Relaxed crystal structures

TlGdCuI5 (C2/c), relaxed in r2SCAN:
{"group": "C2/c", "cell": {"a": 9.842, "b": 13.108, "c": 11.115, "beta": 113.1}, "sites": [["Gd", "4b", 0, 0.5, 0], ["Cu", "4e", 0, 0.1895, 0.25], ["Tl", "4e", 0, 0.8731, 0.25], ["I", "4e", 0, 0.5962, 0.25], ["I", "8f", 0.185, 0.0775, 0.4423], ["I", "8f", 0.13, 0.2975, 0.1301]]}

AgGdCuI5 (Cc), relaxed in r2SCAN:
{"group": "Cc", "cell": {"a": 14.901, "b": 7.683, "c": 11.164, "beta": 112.03}, "sites": [["Gd", "4a", 0, 0.0062, 0], ["Cu", "4a", 0.2519, 0.1899, 0.1086], ["Ag", "4a", 0.7482, 0.8169, 0.8703], ["I", "4a", -0.0005, 0.1688, 0.2513], ["I", "4a", 0.2056, 0.1374, 0.6325], ["I", "4a", 0.802, 0.832, 0.3452], ["I", "4a", 0.4143, 0.1689, 0.064], ["I", "4a", 0.5943, 0.8474, 0.9622]]}

LiGdCuI5 (Cc), relaxed in r2SCAN:
{"group": "Cc", "cell": {"a": 14.787, "b": 7.7, "c": 11.222, "beta": 111.83}, "sites": [["Gd", "4a", 0, 0.0117, 0], ["Cu", "4a", 0.2463, 0.1897, 0.1193], ["Li", "4a", 0.7363, 0.8242, 0.8554], ["I", "4a", -0.0018, 0.1669, 0.2516], ["I", "4a", 0.2032, 0.1385, 0.634], ["I", "4a", 0.798, 0.8364, 0.3482], ["I", "4a", 0.397, 0.1841, 0.0466], ["I", "4a", 0.5949, 0.8487, 0.9598]]}

AgGdCuI5 (P-1), relaxed in r2SCAN:
{"group": "P-1", "cell": {"a": 8.542, "b": 8.314, "c": 11.108, "alpha": 110.06, "beta": 108.59, "gamma": 54.46}, "sites": [["Gd", "1a", 0, 0, 0], ["Gd", "1b", 0, 0, 0.5], ["Cu", "2i", 0.0625, 0.434, 0.1063], ["Ag", "2i", 0.5669, 0.9297, 0.373], ["I", "2i", 0.8325, 0.174, 0.2536], ["I", "2i", 0.0352, 0.3667, 0.6556], ["I", "2i", 0.6605, 0.9384, 0.8656], ["I", "2i", 0.2407, 0.5637, 0.0451], ["I", "2i", 0.4172, 0.7448, 0.4388]]}

LiGdCuI5 (P-1), relaxed in r2SCAN:
{"group": "P-1", "cell": {"a": 8.564, "b": 8.279, "c": 11.132, "alpha": 110.07, "beta": 108.33, "gamma": 54.53}, "sites": [["Gd", "1a", 0, 0, 0], ["Gd", "1b", 0, 0, 0.5], ["Cu", "2i", 0.0599, 0.4351, 0.1055], ["Li", "2i", 0.5649, 0.9144, 0.3516], ["I", "2i", 0.8345, 0.1775, 0.2553], ["I", "2i", 0.0398, 0.3626, 0.6586], ["I", "2i", 0.6623, 0.9393, 0.8694], ["I", "2i", 0.2408, 0.5647, 0.0472], ["I", "2i", 0.4204, 0.7743, 0.455]]}
